Relaxed structures: Pnma CsPbBr3(010) on Fm-3m NaBr(100)

1 cell of CsPbBr3(010) on 4 of NaBr(100), with [100] along [011]; the film is strained by +4.9% and −1.2% in the plane and −1.1% along its normal. The learned potential PET-MAD placed the film on the substrate, for up to three pairs of terminations. DFT then relaxed up to 6 Å on each side of the interface, with the rest of the substrate held and the rest of the film rigid, and the same atoms of each slab alone.

The interface (52 Br, 8 Cs, 28 Na and 8 Pb atoms), relaxed in r2SCAN+rVV10:
96
Lattice="8.3299 0 0 0 8.3299 0 0 0 56" pbc="T T F"
Br 2.084 2.077 7.38
Br 6.249 2.077 7.38
Br 2.084 6.242 7.38
Br 6.249 6.242 7.38
Na 0.003 4.162 7.509
Na 4.168 4.162 7.509
Na 0.003 8.327 7.509
Na 4.168 8.327 7.509
Na 2.091 2.085 10.371
Na 6.256 2.085 10.371
Br 0 4.162 10.408
Br 4.165 4.162 10.408
Na 2.091 6.25 10.371
Na 6.256 6.25 10.371
Br 0 8.327 10.408
Br 4.165 8.327 10.408
Na 0 0 13.341
Na 4.165 0 13.341
Br 2.083 2.083 13.341
Br 6.247 2.083 13.341
Na 0 4.165 13.341
Na 4.165 4.165 13.341
Br 2.083 6.247 13.341
Br 6.247 6.247 13.341
Br 0 0 16.286
Br 4.165 0 16.286
Na 2.083 2.083 16.286
Na 6.247 2.083 16.286
Br 0 4.165 16.286
Br 4.165 4.165 16.286
Na 2.083 6.247 16.286
Na 6.247 6.247 16.286
Na 0 0 19.231
Na 4.165 0 19.231
Br 2.083 2.083 19.231
Br 6.247 2.083 19.231
Na 0 4.165 19.231
Na 4.165 4.165 19.231
Br 2.083 6.247 19.231
Br 6.247 6.247 19.231
Na 6.246 2.08 22.137
Na 2.081 6.257 22.137
Br 4.164 0.004 22.186
Br 8.329 0.004 22.185
Na 2.081 2.08 22.223
Br 4.164 4.169 22.177
Br 8.329 4.169 22.177
Na 6.246 6.256 22.223
Br 2.08 2.074 25.124
Br 6.247 2.078 25.107
Na 0.002 4.173 25.136
Na 4.163 4.171 25.136
Br 2.083 6.268 25.107
Br 6.247 6.269 25.123
Na 0.001 0.008 25.191
Na 4.17 0.005 25.195
Br 4.081 4.094 28.096
Br 8.245 4.265 28.094
Pb 6.253 2.117 28.203
Pb 2.087 6.241 28.204
Br 0.1 0.108 28.372
Br 4.266 8.247 28.36
Cs 2.263 2.069 30.901
Cs 6.413 6.282 30.89
Br 6.104 2.564 31.067
Br 1.944 5.793 31.067
Br 0.317 0.448 33.597
Br 4.476 7.919 33.586
Pb 6.135 2.103 33.997
Pb 1.968 6.264 33.998
Br 3.626 3.746 34.398
Br 7.784 4.635 34.399
Br 6.155 1.471 36.903
Cs 1.445 2.236 36.905
Cs 5.606 6.119 36.906
Br 2.039 6.885 36.905
Br 3.63 3.745 39.414
Br 7.793 4.626 39.403
Pb 6.14 2.1 39.811
Pb 1.976 6.263 39.81
Br 0.318 0.441 40.212
Br 4.478 7.917 40.215
Cs 2.496 1.963 42.715
Br 6.115 2.733 42.717
Br 1.905 5.645 42.716
Cs 6.66 6.416 42.714
Br 0.292 0.383 45.224
Br 4.453 8.002 45.221
Pb 6.169 2.104 45.724
Pb 2 6.287 45.723
Br 3.747 3.84 46.041
Br 7.911 4.546 46.059
Cs 1.588 2.033 48.233
Cs 5.742 6.351 48.242
Br 6.252 1.642 48.603
Br 2.088 6.74 48.605

The strained slab of Pnma CsPbBr3(010) alone (24 Br, 8 Cs and 8 Pb atoms), relaxed in r2SCAN+rVV10:
40
Lattice="8.3299 0 0 0 8.3299 0 0 0 33.6" pbc="T T F"
Pb 6.241 2.1 6.623
Br 4.064 4.101 6.59
Br 8.225 4.256 6.594
Pb 2.077 6.268 6.623
Br 0.073 0.115 7.17
Br 4.233 8.243 7.173
Cs 2.247 2.126 9.342
Cs 6.406 6.229 9.342
Br 6.155 2.539 9.426
Br 1.992 5.814 9.424
Br 0.333 0.449 12.002
Br 4.492 7.92 11.991
Pb 6.151 2.104 12.402
Pb 1.984 6.265 12.403
Br 3.643 3.748 12.803
Br 7.8 4.636 12.804
Br 6.171 1.472 15.308
Cs 1.462 2.237 15.31
Cs 5.622 6.12 15.311
Br 2.056 6.887 15.31
Br 3.647 3.747 17.819
Br 7.809 4.627 17.808
Pb 6.156 2.102 18.216
Pb 1.992 6.265 18.215
Br 0.334 0.442 18.617
Br 4.494 7.918 18.62
Cs 2.512 1.964 21.12
Br 6.131 2.734 21.122
Br 1.921 5.646 21.121
Cs 6.676 6.417 21.119
Br 0.309 0.384 23.629
Br 4.469 8.003 23.627
Pb 6.185 2.105 24.129
Pb 2.016 6.288 24.128
Br 3.764 3.841 24.446
Br 7.927 4.547 24.464
Cs 1.605 2.035 26.638
Cs 5.758 6.352 26.647
Br 6.268 1.643 27.008
Br 2.104 6.741 27.01

The interface (52 Br, 8 Cs, 28 Na and 8 Pb atoms), relaxed in r2SCAN+rVV10:
96
Lattice="8.3299 0 0 0 8.3299 0 0 0 56" pbc="T T F"
Br 2.084 2.077 7.385
Br 6.249 2.077 7.385
Br 2.084 6.242 7.385
Br 6.249 6.242 7.385
Na 0.003 4.162 7.514
Na 4.168 4.162 7.514
Na 0.003 8.327 7.514
Na 4.168 8.327 7.514
Na 2.091 2.085 10.376
Na 6.256 2.085 10.376
Br 0 4.162 10.413
Br 4.165 4.162 10.413
Na 2.091 6.25 10.376
Na 6.256 6.25 10.376
Br 0 8.327 10.413
Br 4.165 8.327 10.413
Na 0 0 13.346
Na 4.165 0 13.346
Br 2.083 2.083 13.346
Br 6.247 2.083 13.346
Na 0 4.165 13.346
Na 4.165 4.165 13.346
Br 2.083 6.247 13.346
Br 6.247 6.247 13.346
Br 0 0 16.291
Br 4.165 0 16.291
Na 2.083 2.083 16.291
Na 6.247 2.083 16.291
Br 0 4.165 16.291
Br 4.165 4.165 16.291
Na 2.083 6.247 16.291
Na 6.247 6.247 16.291
Na 0 0 19.236
Na 4.165 0 19.236
Br 2.083 2.083 19.236
Br 6.247 2.083 19.236
Na 0 4.165 19.236
Na 4.165 4.165 19.236
Br 2.083 6.247 19.236
Br 6.247 6.247 19.236
Br 8.309 -0.001 22.113
Br 4.143 4.183 22.113
Na 2.076 2.072 22.198
Na 6.241 2.112 22.197
Br 0.011 4.185 22.235
Na 6.24 6.237 22.227
Na 2.076 6.277 22.229
Br 4.176 8.329 22.236
Na 8.231 0.022 24.89
Na 4.067 4.171 24.891
Br 6.232 2.163 25.146
Br 2.064 2.033 25.151
Na 4.206 0.033 25.295
Na 0.041 4.167 25.294
Br 6.222 6.21 25.277
Br 2.061 6.316 25.277
Br 4.504 0.483 28.203
Br 0.331 3.754 28.205
Cs 0.908 0.111 28.543
Cs 5.066 4.126 28.546
Br 2.862 5.955 30.728
Br 7.027 6.632 30.742
Pb 4.613 0.034 31.089
Pb 0.448 4.218 31.089
Br 2.198 1.799 31.556
Br 6.36 2.454 31.567
Cs 8.293 0.186 34.043
Cs 4.124 4.069 34.044
Br 0.557 4.835 34.042
Br 4.673 7.751 34.041
Br 6.311 2.576 36.541
Br 2.148 1.695 36.552
Pb 4.658 0.05 36.949
Pb 0.494 4.213 36.948
Br 7.166 6.721 37.35
Br 2.996 5.867 37.353
Br 4.633 0.683 39.855
Br 0.423 3.595 39.854
Cs 5.178 4.366 39.852
Cs 1.014 8.243 39.853
Br 2.994 5.869 42.349
Br 7.165 6.728 42.361
Pb 4.653 0.053 42.761
Pb 0.486 4.214 42.762
Br 2.144 1.696 43.161
Br 6.302 2.585 43.162
Br 0.474 4.664 45.741
Br 4.669 7.938 45.741
Cs 0.301 0.002 45.865
Cs 4.454 4.273 45.854
Br 2.441 2.068 48
Br 6.6 2.213 48.001
Pb 4.573 0.072 48.541
Pb 0.408 4.23 48.546
Br 2.543 6.271 48.555
Br 6.714 6.343 48.586

The strained slab of Pnma CsPbBr3(010) alone (24 Br, 8 Cs and 8 Pb atoms), relaxed in r2SCAN+rVV10:
40
Lattice="8.3299 0 0 0 8.3299 0 0 0 33.6" pbc="T T F"
Br 4.505 0.532 6.591
Br 0.337 3.761 6.592
Cs 0.843 0.183 7.033
Cs 5.011 4.107 7.042
Br 2.826 6.004 9.127
Br 6.993 6.624 9.138
Pb 4.608 0.068 9.479
Pb 0.445 4.228 9.48
Br 2.205 1.836 9.977
Br 6.372 2.456 9.988
Cs 8.292 0.205 12.471
Cs 4.123 4.088 12.471
Br 0.556 4.854 12.47
Br 4.672 7.769 12.468
Br 2.147 1.714 14.98
Br 6.31 2.595 14.968
Pb 4.657 0.069 15.377
Pb 0.493 4.232 15.376
Br 2.995 5.886 15.781
Br 7.165 6.74 15.777
Br 4.632 0.702 18.283
Br 0.422 3.614 18.282
Cs 5.177 4.385 18.28
Cs 1.013 8.261 18.281
Br 2.993 5.888 20.777
Br 7.164 6.746 20.789
Pb 4.652 0.071 21.188
Pb 0.485 4.233 21.189
Br 2.143 1.715 21.589
Br 6.301 2.603 21.59
Br 0.473 4.683 24.169
Br 4.668 7.957 24.169
Cs 0.301 0.02 24.293
Cs 4.454 4.292 24.281
Br 2.44 2.087 26.428
Br 6.599 2.232 26.429
Pb 4.572 0.091 26.968
Pb 0.407 4.248 26.974
Br 2.542 6.289 26.983
Br 6.713 6.362 27.014
